Relaxed structures from a DFT study of interstitial B at the (011) twin boundary in MnP-type NiSi

They can include metastable forms and reference structures, such as a clean host or a free molecule. Learned potentials proposed many of the starting structures, and made any amorphous part.

A periodic cell (BNi48Si48), relaxed in r2SCAN:
97
Lattice="10.2221 0 0 0 10.034 0 0 0 11.1379" pbc="T T T"
Ni 7.544 2.548 0.504
Ni 2.459 2.564 0.496
Ni 2.459 5.856 0.495
Ni 7.544 5.873 0.505
Ni 2.413 9.227 0.529
Ni 7.528 9.229 0.469
Si 0.865 1.007 0.989
Si 0.863 7.415 0.991
Si 5.934 0.886 1.081
Si 0.839 4.211 1.104
Si 5.942 4.212 1.099
Si 5.935 7.538 1.082
Si 4.109 2.527 2.031
Si 9.24 2.533 2.022
Si 4.108 5.895 2.032
Si 9.24 5.888 2.022
B 0.957 9.23 2.044
Si 4.185 9.228 1.998
Si 9.054 9.227 2.047
Ni 2.482 0.783 2.612
Ni 7.621 0.902 2.6
Ni 2.525 4.212 2.611
Ni 7.631 4.212 2.61
Ni 7.621 7.521 2.601
Ni 2.481 7.642 2.611
Ni 10.207 0.784 3.256
Ni 5.074 0.864 3.288
Ni 5.068 4.211 3.29
Ni 10.194 4.21 3.285
Ni 5.074 7.557 3.288
Ni 10.206 7.635 3.257
Si 1.562 2.524 3.861
Si 6.674 2.552 3.884
Si 1.562 5.898 3.86
Si 6.674 5.869 3.884
Si 6.679 9.228 3.871
Si 1.628 9.228 4.081
Si 3.412 0.87 4.827
Si 8.504 0.864 4.791
Si 3.382 4.211 4.8
Si 8.52 4.211 4.805
Si 3.411 7.553 4.826
Si 8.504 7.56 4.792
Ni 4.991 2.543 5.388
Ni 10.111 2.522 5.379
Ni 4.991 5.882 5.388
Ni 10.112 5.901 5.379
Ni 5.011 9.229 5.402
Ni 10.084 9.229 5.431
Ni 2.436 2.538 6.067
Ni 7.554 2.534 6.066
Ni 2.436 5.882 6.066
Ni 7.554 5.887 6.066
Ni 2.464 9.226 6.149
Ni 7.552 9.229 6.069
Si 0.83 4.211 6.64
Si 0.833 0.872 6.685
Si 5.952 0.873 6.663
Si 5.949 4.212 6.65
Si 0.833 7.55 6.685
Si 5.953 7.551 6.663
Si 4.119 2.539 7.582
Si 9.23 2.537 7.58
Si 4.12 5.883 7.582
Si 9.23 5.884 7.58
Si 4.156 9.228 7.616
Si 9.225 9.228 7.614
Ni 2.519 4.212 8.148
Ni 2.521 0.864 8.188
Ni 7.631 0.874 8.177
Ni 7.626 4.212 8.165
Ni 7.631 7.55 8.177
Ni 2.521 7.56 8.188
Ni 5.08 4.211 8.844
Ni 10.177 4.21 8.836
Ni 5.075 0.879 8.863
Ni 10.183 0.877 8.87
Ni 5.075 7.542 8.862
Ni 10.183 7.542 8.87
Si 6.673 2.542 9.445
Si 1.568 2.552 9.423
Si 1.568 5.869 9.423
Si 6.674 5.88 9.444
Si 1.55 9.228 9.44
Si 6.667 9.228 9.42
Si 3.395 4.211 10.337
Si 3.39 0.874 10.376
Si 8.498 0.872 10.372
Si 8.476 4.211 10.352
Si 3.39 7.549 10.376
Si 8.498 7.552 10.373
Ni 10.085 2.587 10.927
Ni 10.085 5.837 10.927
Ni 4.991 2.552 10.96
Ni 4.991 5.872 10.96
Ni 4.993 9.229 10.953
Ni 10.113 9.229 10.998

A periodic cell (BNi48Si48), relaxed in r2SCAN:
97
Lattice="10.2221 0 0 0 10.034 0 0 0 11.1379" pbc="T T T"
Ni 2.064 2.525 0.506
Ni 7.176 2.484 0.521
Ni 2.058 5.853 0.503
Ni 7.182 5.853 0.511
Ni 2.063 9.184 0.505
Ni 7.176 9.223 0.521
Ni 4.598 2.503 1.22
Ni 9.735 2.511 1.191
Ni 4.65 5.852 1.192
Ni 9.7 5.854 1.181
Ni 4.598 9.202 1.219
Ni 9.736 9.193 1.19
Si 2.978 0.837 1.83
Si 8.143 0.837 1.795
Si 3.024 4.204 1.772
Si 8.125 4.161 1.776
Si 3.024 7.502 1.772
Si 8.124 7.546 1.776
Si 6.298 2.508 2.717
Si 1.207 2.592 2.68
Si 1.158 5.854 2.653
Si 6.371 5.852 2.695
Si 1.208 9.114 2.68
Si 6.296 9.198 2.718
Ni 4.746 0.837 3.284
Ni 9.821 0.835 3.321
Ni 9.804 4.178 3.3
Ni 4.742 4.27 3.257
Ni 4.742 7.436 3.257
Ni 9.803 7.531 3.3
B 1.721 0.837 3.541
Ni 7.28 0.837 3.981
Ni 7.281 4.176 3.98
Ni 2.123 4.271 3.973
Ni 2.124 7.435 3.973
Ni 7.28 7.53 3.98
Si 8.874 2.499 4.571
Si 3.76 2.79 4.561
Si 3.77 5.853 4.62
Si 8.863 5.854 4.572
Si 3.76 8.916 4.562
Si 8.874 9.207 4.571
Ni 3.082 0.836 5.121
Si 0.715 0.836 5.446
Si 5.567 0.835 5.458
Si 0.436 4.189 5.505
Si 5.619 4.179 5.518
Si 0.436 7.518 5.505
Si 5.619 7.526 5.519
Ni 7.181 2.483 6.074
Ni 2.06 5.853 6.113
Ni 7.192 5.853 6.102
Ni 7.181 9.223 6.074
Ni 2.053 2.716 6.196
Ni 2.054 8.99 6.196
Ni 9.764 2.442 6.738
Ni 9.764 9.265 6.737
Ni 4.605 2.481 6.756
Ni 4.662 5.853 6.794
Ni 9.713 5.853 6.775
Ni 4.605 9.223 6.757
Si 8.147 4.146 7.341
Si 8.147 7.561 7.341
Si 2.951 0.835 7.412
Si 8.135 0.836 7.371
Si 3.043 4.257 7.447
Si 3.044 7.449 7.446
Si 1.195 2.545 8.325
Si 6.297 2.493 8.267
Si 1.162 5.852 8.315
Si 6.337 5.853 8.305
Si 1.194 9.161 8.325
Si 6.297 9.212 8.266
Ni 4.688 0.836 8.872
Ni 9.827 0.838 8.876
Ni 4.731 4.182 8.899
Ni 9.8 4.165 8.875
Ni 4.731 7.524 8.898
Ni 9.8 7.54 8.875
Ni 7.26 4.155 9.547
Ni 7.26 7.551 9.547
Ni 2.14 0.835 9.564
Ni 7.252 0.835 9.553
Ni 2.15 4.207 9.6
Ni 2.15 7.498 9.599
Si 8.857 2.495 10.141
Si 8.841 5.853 10.117
Si 8.857 9.211 10.139
Si 3.753 2.514 10.155
Si 3.772 5.853 10.161
Si 3.753 9.191 10.154
Si 0.469 0.837 11.08
Si 5.56 0.836 11.07
Si 0.446 4.189 11.066
Si 5.593 4.162 11.086
Si 0.448 7.518 11.065
Si 5.593 7.543 11.086

A periodic cell (BNi48Si48), relaxed in r2SCAN:
97
Lattice="10.2221 0 0 0 10.034 0 0 0 11.1379" pbc="T T T"
Si 0.929 0.859 0.335
Si 0.954 4.298 0.354
Si 0.927 7.509 0.44
Si 6.03 0.855 0.473
Si 6.028 4.196 0.48
Si 6.017 7.544 0.481
Ni 2.519 2.526 1.044
Ni 7.63 2.534 1.054
Ni 2.537 5.881 1.054
Ni 7.621 5.889 1.059
Ni 2.538 9.204 1.051
Ni 7.63 9.203 1.062
Ni 10.161 2.785 1.582
Ni 5.075 2.521 1.743
Ni 10.189 5.85 1.734
Ni 5.069 5.861 1.743
Ni 10.197 9.148 1.698
Ni 5.081 9.221 1.743
B 0.245 0.999 2.187
Si 3.466 0.86 2.339
Si 3.454 4.183 2.321
Si 8.548 4.235 2.342
Si 3.48 7.541 2.326
Si 8.596 7.529 2.334
Si 8.467 0.849 2.375
Si 1.536 2.488 3.25
Si 6.753 2.53 3.263
Si 1.651 5.857 3.257
Si 6.742 5.862 3.261
Si 1.675 9.192 3.261
Si 6.749 9.197 3.274
Ni 5.151 0.852 3.846
Ni 5.14 4.182 3.838
Ni 5.148 7.535 3.845
Ni 0.037 4.21 3.854
Ni 0.049 7.541 3.862
Ni 0.034 0.708 4.041
Ni 2.584 0.86 4.547
Ni 7.707 0.853 4.545
Ni 2.582 4.156 4.516
Ni 7.707 4.188 4.53
Ni 2.608 7.521 4.529
Ni 7.694 7.526 4.532
Si 4.197 2.514 5.116
Si 9.321 2.521 5.139
Si 4.191 5.847 5.099
Si 9.307 5.875 5.126
Si 4.191 9.214 5.106
Si 9.291 9.123 5.223
Si 6.019 0.848 6.041
Si 0.904 4.197 6.04
Si 6.019 4.188 6.036
Si 6.01 7.534 6.04
Si 0.93 0.821 6.145
Si 0.932 7.527 6.06
Ni 2.514 2.529 6.627
Ni 7.625 2.523 6.633
Ni 2.523 5.852 6.618
Ni 7.614 5.865 6.622
Ni 2.53 9.197 6.637
Ni 7.595 9.196 6.654
Ni 5.075 2.514 7.308
Ni 10.18 2.534 7.329
Ni 5.069 5.864 7.298
Ni 10.183 5.867 7.305
Ni 5.071 9.213 7.308
Ni 10.18 9.172 7.375
Si 8.568 0.844 7.891
Si 3.477 0.851 7.884
Si 3.49 4.192 7.88
Si 8.565 4.205 7.884
Si 3.484 7.528 7.891
Si 8.566 7.519 7.909
Si 1.657 2.539 8.816
Si 6.757 2.525 8.827
Si 1.658 5.878 8.802
Si 6.74 5.871 8.816
Si 1.671 9.197 8.827
Si 6.744 9.212 8.838
Ni 0.047 4.241 9.349
Ni 0.03 0.844 9.396
Ni 5.159 0.857 9.415
Ni 5.159 4.19 9.411
Ni 0.044 7.529 9.4
Ni 5.156 7.54 9.415
Ni 2.63 0.855 10.069
Ni 7.709 0.851 10.096
Ni 2.639 4.212 10.063
Ni 7.693 4.213 10.085
Ni 2.618 7.531 10.087
Ni 7.695 7.537 10.098
Si 9.288 2.573 10.588
Si 9.295 9.188 10.648
Si 4.213 2.527 10.687
Si 4.223 5.867 10.682
Si 9.297 5.878 10.667
Si 4.216 9.213 10.681

A periodic cell (BNi80Si80), relaxed in r2SCAN with the first 24 atoms held:
161
Lattice="5.111 6.4961 0 -5.111 6.4961 0 0 0 28.746" pbc="T T T"
Ni 1.278 2.086 0
Ni -1.278 2.733 0
Ni -1.278 5.334 0
Ni 3.833 5.334 0
Ni -3.833 5.981 0
Ni 1.278 5.981 0
Ni 1.278 8.582 0
Ni -1.278 9.229 0
Si -0.401 0.762 0.951
Si 0.401 4.01 0.951
Si -0.401 7.258 0.951
Si 0.401 10.507 0.951
Si -2.846 5.54 1.96
Si 2.265 5.54 1.96
Si -2.265 8.788 1.96
Si 2.846 8.788 1.96
Si -0.291 2.292 26.787
Si 0.291 5.54 26.787
Si -0.291 8.788 26.787
Si 0.291 12.036 26.787
Si -2.956 4.011 27.796
Si 2.155 4.01 27.796
Si -2.155 7.258 27.796
Si 2.956 7.258 27.796
Ni -1.214 4.212 2.672
Ni -3.889 7.46 2.675
Ni 1.22 7.459 2.674
Ni -1.215 10.709 2.677
Ni 1.32 3.663 3.062
Ni -1.311 6.911 3.065
Ni 3.799 6.91 3.062
Ni 1.322 10.159 3.063
Si -0.339 2.343 3.824
Si 0.352 5.592 3.828
Si -0.338 8.84 3.824
Si 0.354 12.089 3.824
Si -2.172 3.987 4.773
Si 2.933 3.983 4.775
Si -2.918 7.233 4.776
Si 2.195 7.233 4.771
Ni 1.249 2.688 5.57
Ni -1.227 5.937 5.568
Ni 3.881 5.935 5.559
Ni 1.257 9.183 5.562
Ni -1.302 2.098 5.898
Ni -3.78 5.349 5.898
Ni 1.33 5.35 5.904
Ni -1.304 8.591 5.897
Si 0.378 0.796 6.677
Si -0.352 4.049 6.678
Si 0.387 7.301 6.677
Si -0.35 10.543 6.662
Si -2.177 5.678 7.638
Si 2.937 5.681 7.635
Si -2.905 8.919 7.638
Si 2.227 8.933 7.636
Ni 1.264 4.37 8.404
Ni -1.223 7.621 8.392
Ni 3.901 7.619 8.41
Ni 1.254 10.885 8.393
Ni -1.301 10.291 8.737
Ni -1.289 3.797 8.763
Ni -3.779 7.041 8.76
Ni 1.351 7.043 8.753
Si -0.332 5.745 9.527
Si 0.376 8.994 9.474
Si 0.369 2.488 9.564
Si -0.346 12.23 9.554
Si -2.893 4.116 10.477
Si 2.262 4.12 10.475
Si -2.162 7.357 10.487
Si 2.976 7.377 10.506
Ni 1.293 6.061 11.246
Ni -1.224 2.826 11.349
Ni -3.846 6.039 11.259
Ni -1.191 9.303 11.257
Ni 1.345 8.712 11.506
Ni 1.386 2.221 11.621
Ni -1.295 5.489 11.598
Ni 3.825 5.487 11.663
Si 0.446 4.191 12.262
Si -0.256 0.907 12.402
Si -0.244 7.418 12.366
Si 0.352 10.625 12.425
Si -2.922 5.707 13.344
Si 2.801 8.805 13.337
Si 2.152 5.708 13.421
Si -2.104 8.978 13.368
Ni -1.213 4.256 13.845
Ni 1.311 3.726 14.315
Ni -1.258 7.029 14.3
Ni -3.792 7.613 14.314
Ni 3.826 6.971 14.375
Ni 1.372 10.285 14.436
Ni -1.246 10.884 14.363
Ni 1.269 7.57 14.553
Si -0.349 2.385 15.258
Si 0.234 5.611 15.349
Si -0.39 8.965 15.334
Si 0.413 12.231 15.328
B -1.316 4.126 15.75
Si 2.24 4.167 16.31
Si -2.248 7.367 16.32
Si 2.833 7.423 16.357
Si -3.13 4.21 16.576
Ni 1.242 2.232 17.094
Ni 3.855 5.511 17.077
Ni 1.162 8.696 17.151
Ni -1.262 5.446 17.252
Ni -1.319 2.835 17.381
Ni 1.284 6.047 17.437
Ni -1.345 9.274 17.442
Ni -3.848 6.103 17.509
Si -0.401 0.913 18.242
Si 0.4 4.099 18.265
Si -0.399 7.346 18.276
Si 0.258 10.632 18.301
Si 2.895 5.734 19.175
Si -2.928 8.961 19.196
Si 2.197 8.985 19.192
Si -2.232 5.757 19.281
Ni -1.253 3.799 19.971
Ni -3.917 7.044 20.003
Ni 1.232 7.046 19.98
Ni -1.27 10.278 20.008
Ni 1.313 4.365 20.347
Ni 3.77 7.611 20.34
Ni -1.338 7.631 20.364
Ni 1.287 10.86 20.357
Si 0.333 2.43 21.104
Si -0.357 5.683 21.11
Si 0.348 8.916 21.114
Si -0.389 12.167 21.118
Si -2.195 4.047 22.063
Si 2.909 4.042 22.088
Si -2.943 7.295 22.078
Si 2.177 7.29 22.07
Ni -1.252 2.095 22.848
Ni -3.883 5.341 22.847
Ni 1.228 5.343 22.854
Ni -1.251 8.586 22.852
Ni 1.298 2.687 23.179
Ni -1.322 5.931 23.18
Ni 3.783 5.932 23.189
Ni 1.31 9.182 23.177
Si 0.361 0.733 23.975
Si -0.384 3.982 23.975
Si 0.365 7.232 23.973
Si -0.377 10.474 23.973
Si -2.905 5.59 24.921
Si 2.204 5.593 24.927
Si -2.218 8.839 24.922
Si 2.895 8.839 24.923
Ni 1.234 3.663 25.683
Ni -1.243 6.911 25.682
Ni 3.868 6.911 25.686
Ni 1.236 10.159 25.683
Ni -1.341 4.212 26.075
Ni -3.776 7.459 26.072
Ni 1.335 7.46 26.074
Ni -1.34 10.708 26.071

A periodic cell (BNi80Si80), relaxed in r2SCAN with the first 24 atoms held:
161
Lattice="5.111 6.4961 0 -5.111 6.4961 0 0 0 28.746" pbc="T T T"
Ni 1.278 2.086 0
Ni -1.278 2.733 0
Ni -1.278 5.334 0
Ni 3.833 5.334 0
Ni -3.833 5.981 0
Ni 1.278 5.981 0
Ni 1.278 8.582 0
Ni -1.278 9.229 0
Si -0.401 0.762 0.951
Si 0.401 4.01 0.951
Si -0.401 7.258 0.951
Si 0.401 10.507 0.951
Si -2.846 5.54 1.96
Si 2.265 5.54 1.96
Si -2.265 8.788 1.96
Si 2.846 8.788 1.96
Si -0.291 2.292 26.787
Si 0.291 5.54 26.787
Si -0.291 8.788 26.787
Si 0.291 12.036 26.787
Si -2.956 4.011 27.796
Si 2.155 4.01 27.796
Si -2.155 7.258 27.796
Si 2.956 7.258 27.796
Ni -1.218 4.212 2.677
Ni -3.894 7.46 2.676
Ni 1.216 7.461 2.677
Ni -1.218 10.708 2.677
Ni 1.315 3.664 3.064
Ni -1.318 6.912 3.064
Ni 3.793 6.912 3.065
Ni 1.315 10.16 3.065
Si -0.347 2.345 3.827
Si 0.344 5.593 3.829
Si -0.348 8.84 3.83
Si 0.344 12.09 3.828
Si -2.187 3.988 4.777
Si 2.922 3.989 4.776
Si -2.926 7.238 4.777
Si 2.181 7.236 4.777
Ni 1.239 2.693 5.57
Ni -1.243 5.938 5.571
Ni 3.866 5.939 5.567
Ni 1.236 9.187 5.569
Ni -1.321 2.102 5.9
Ni -3.796 5.351 5.902
Ni 1.311 5.352 5.906
Ni -1.321 8.6 5.908
Si 0.364 0.804 6.673
Si -0.37 4.048 6.682
Si 0.36 7.302 6.682
Si -0.369 10.55 6.679
Si -2.195 5.684 7.643
Si 2.906 5.686 7.641
Si -2.923 8.933 7.645
Si 2.191 8.933 7.641
Ni 1.227 4.378 8.414
Ni -1.246 7.629 8.42
Ni 3.873 7.638 8.396
Ni 1.24 10.882 8.406
Ni -1.319 3.799 8.767
Ni 1.308 7.049 8.758
Ni -3.794 7.05 8.755
Ni -1.325 10.295 8.755
Si 0.36 9.002 9.533
Si -0.361 12.25 9.508
Si 0.349 2.491 9.562
Si -0.379 5.747 9.553
Si -2.913 4.141 10.5
Si 2.186 4.12 10.49
Si -2.217 7.382 10.508
Si 2.92 7.399 10.48
Ni 1.233 6.085 11.245
Ni -1.254 2.818 11.317
Ni -3.888 6.064 11.287
Ni -1.245 9.322 11.271
Ni 3.795 5.498 11.563
Ni 1.328 8.761 11.614
Ni 1.318 2.253 11.651
Ni -1.349 5.51 11.654
Si -0.321 0.919 12.422
Si 0.316 4.196 12.385
Si -0.302 7.447 12.367
Si 0.277 10.67 12.405
Si 2.228 5.732 13.237
Si -2.978 5.724 13.388
Si 2.9 8.928 13.41
Si -2.174 9.014 13.394
Ni -1.273 4.377 14.208
Ni -1.306 7.052 14.308
Ni 1.292 3.834 14.391
Ni 3.81 7.002 14.444
Ni -3.843 7.655 14.352
Ni 1.271 10.25 14.387
Ni 1.311 7.564 14.522
Ni -1.326 10.924 14.497
Si -0.375 2.527 15.322
B 2.298 5.802 15.345
Si -0.406 8.947 15.338
Si 0.456 12.225 15.338
Si 0.154 5.704 15.363
Si -2.241 7.373 16.339
Si 2.277 4.026 16.441
Si -2.844 4.191 16.359
Si 2.942 7.583 16.446
Ni 3.859 5.537 17.029
Ni 1.223 2.2 17.126
Ni 1.205 8.773 17.102
Ni -1.214 5.464 17.214
Ni 1.342 6.076 17.35
Ni -1.29 2.859 17.495
Ni -3.794 6.062 17.468
Ni -1.291 9.263 17.481
Si 0.41 4.138 18.249
Si 0.338 10.641 18.24
Si -0.354 0.878 18.261
Si -0.333 7.348 18.253
Si 2.913 5.728 19.173
Si -2.2 5.752 19.248
Si -2.911 8.974 19.22
Si 2.186 9.001 19.204
Ni -1.23 3.801 19.978
Ni -3.882 7.036 20
Ni 1.254 7.038 19.979
Ni -1.233 10.288 19.989
Ni 1.332 4.368 20.341
Ni -1.307 7.629 20.338
Ni 3.792 7.618 20.33
Ni 1.311 10.874 20.335
Si 0.356 2.43 21.108
Si -0.344 5.681 21.108
Si 0.368 8.926 21.104
Si -0.37 12.169 21.105
Si -2.184 4.048 22.059
Si 2.926 4.042 22.074
Si -2.916 7.294 22.073
Si 2.192 7.293 22.067
Ni -1.237 2.097 22.84
Ni -3.87 5.344 22.84
Ni 1.243 5.343 22.846
Ni -1.234 8.592 22.845
Ni 1.315 2.684 23.18
Ni -1.31 5.931 23.18
Ni 3.796 5.934 23.178
Ni 1.32 9.181 23.174
Si 0.37 0.734 23.971
Si -0.37 3.981 23.971
Si 0.373 7.232 23.971
Si -0.366 10.479 23.969
Si -2.9 5.591 24.918
Si 2.212 5.591 24.921
Si -2.207 8.839 24.919
Si 2.903 8.838 24.918
Ni 1.24 3.662 25.682
Ni -1.238 6.91 25.683
Ni 3.873 6.91 25.684
Ni 1.241 10.159 25.682
Ni -1.337 4.211 26.069
Ni -3.773 7.46 26.068
Ni 1.339 7.46 26.071
Ni -1.336 10.707 26.069

A periodic cell (BNi80Si80), relaxed in r2SCAN with the first 24 atoms held:
161
Lattice="5.111 6.4961 0 -5.111 6.4961 0 0 0 28.746" pbc="T T T"
Ni 1.278 2.086 0
Ni -1.278 2.733 0
Ni -1.278 5.334 0
Ni 3.833 5.334 0
Ni -3.833 5.981 0
Ni 1.278 5.981 0
Ni 1.278 8.582 0
Ni -1.278 9.229 0
Si -0.401 0.762 0.951
Si 0.401 4.01 0.951
Si -0.401 7.258 0.951
Si 0.401 10.507 0.951
Si -2.846 5.54 1.96
Si 2.265 5.54 1.96
Si -2.265 8.788 1.96
Si 2.846 8.788 1.96
Si -0.291 2.292 26.787
Si 0.291 5.54 26.787
Si -0.291 8.788 26.787
Si 0.291 12.036 26.787
Si -2.956 4.011 27.796
Si 2.155 4.01 27.796
Si -2.155 7.258 27.796
Si 2.956 7.258 27.796
Ni -1.219 4.21 2.68
Ni -3.894 7.46 2.679
Ni 1.217 7.459 2.678
Ni -1.219 10.706 2.679
Ni 1.314 3.663 3.067
Ni -1.319 6.911 3.067
Ni 3.794 6.911 3.064
Ni 1.315 10.158 3.065
Si -0.348 2.341 3.833
Si 0.342 5.593 3.828
Si -0.346 8.838 3.831
Si 0.345 12.088 3.827
Si -2.19 3.982 4.777
Si 2.923 3.981 4.778
Si -2.931 7.233 4.78
Si 2.182 7.232 4.778
Ni 1.235 2.684 5.574
Ni -1.248 5.934 5.575
Ni 3.87 5.936 5.563
Ni 1.239 9.182 5.578
Ni -1.322 2.094 5.914
Ni -3.795 5.346 5.906
Ni 1.309 5.345 5.902
Ni -1.318 8.59 5.905
Si 0.357 0.794 6.695
Si -0.387 4.047 6.675
Si 0.366 7.294 6.684
Si -0.368 10.547 6.672
Si 2.919 5.694 7.632
Si -2.917 8.914 7.639
Si -2.205 5.684 7.654
Si 2.19 8.926 7.655
Ni 1.216 4.382 8.365
Ni -1.232 7.629 8.419
Ni 3.865 7.626 8.45
Ni 1.231 10.867 8.425
Ni -1.328 3.799 8.77
Ni -3.8 7.049 8.779
Ni 1.315 7.041 8.773
Ni -1.296 10.29 8.752
Si 0.363 2.502 9.566
Si -0.366 5.752 9.553
Si 0.354 8.985 9.595
Si -0.367 12.238 9.578
Si 2.217 4.149 10.337
Si -2.916 4.151 10.502
Si -2.207 7.438 10.505
Si 2.876 7.367 10.525
Ni -1.261 2.794 11.273
Ni 1.241 6.018 11.348
Ni -3.855 6.102 11.306
Ni -1.28 9.372 11.383
Ni -1.342 5.564 11.614
Ni 1.339 2.343 11.706
Ni 3.739 5.482 11.695
Ni 1.336 8.783 11.691
Si -0.287 0.944 12.421
B 2.232 4.159 12.405
Si -0.283 7.435 12.436
Si 0.376 10.733 12.387
Si 0.042 4.141 12.523
Si -2.938 5.744 13.445
Si 2.972 9.012 13.445
Si 2.191 5.918 13.508
Si -2.131 8.854 13.506
Ni -1.271 10.894 14.24
Ni 1.337 3.818 14.315
Ni -1.265 6.991 14.433
Ni 3.879 7.068 14.415
Ni -3.824 7.649 14.447
Ni 1.283 10.279 14.379
Ni -1.259 4.411 14.484
Ni 1.276 7.711 14.457
Si -0.341 2.504 15.378
Si 0.43 5.745 15.368
Si -0.402 9.027 15.368
Si 0.377 12.207 15.352
Si 2.273 4.181 16.346
Si -2.869 4.204 16.37
Si -2.256 7.446 16.389
Si 2.886 7.456 16.39
Ni 1.227 2.258 17.142
Ni -1.209 5.519 17.081
Ni 3.89 5.52 17.13
Ni 1.227 8.768 17.097
Ni -1.302 2.847 17.466
Ni -3.801 6.071 17.474
Ni 1.332 6.074 17.469
Ni -1.314 9.326 17.474
Si 0.369 4.147 18.245
Si -0.343 7.388 18.244
Si 0.354 10.636 18.247
Si -0.355 0.902 18.26
Si -2.181 5.748 19.184
Si 2.929 5.754 19.211
Si -2.911 8.997 19.216
Si 2.2 8.996 19.192
Ni -1.232 3.802 19.98
Ni -3.863 7.048 19.987
Ni 1.244 7.05 19.985
Ni -1.231 10.297 19.988
Ni 1.324 4.389 20.329
Ni -1.308 7.628 20.331
Ni 3.797 7.635 20.342
Ni 1.325 10.881 20.324
Si 0.366 2.442 21.103
Si -0.358 5.683 21.099
Si 0.368 8.936 21.098
Si -0.354 12.182 21.103
Si -2.186 4.051 22.061
Si 2.924 4.053 22.066
Si -2.915 7.304 22.065
Si 2.194 7.301 22.068
Ni -1.235 2.105 22.842
Ni -3.867 5.354 22.836
Ni 1.243 5.353 22.839
Ni -1.233 8.601 22.839
Ni 1.319 2.692 23.178
Ni -1.311 5.94 23.172
Ni 3.801 5.94 23.177
Ni 1.319 9.188 23.174
Si 0.374 0.742 23.97
Si -0.367 3.99 23.968
Si 0.373 7.238 23.968
Si -0.365 10.486 23.968
Si -2.899 5.592 24.915
Si 2.21 5.593 24.917
Si -2.207 8.841 24.916
Si 2.903 8.841 24.916
Ni 1.241 3.664 25.683
Ni -1.238 6.912 25.681
Ni 3.873 6.912 25.682
Ni 1.241 10.16 25.683
Ni -1.337 4.213 26.068
Ni -3.772 7.46 26.071
Ni 1.338 7.46 26.069
Ni -1.336 10.709 26.067
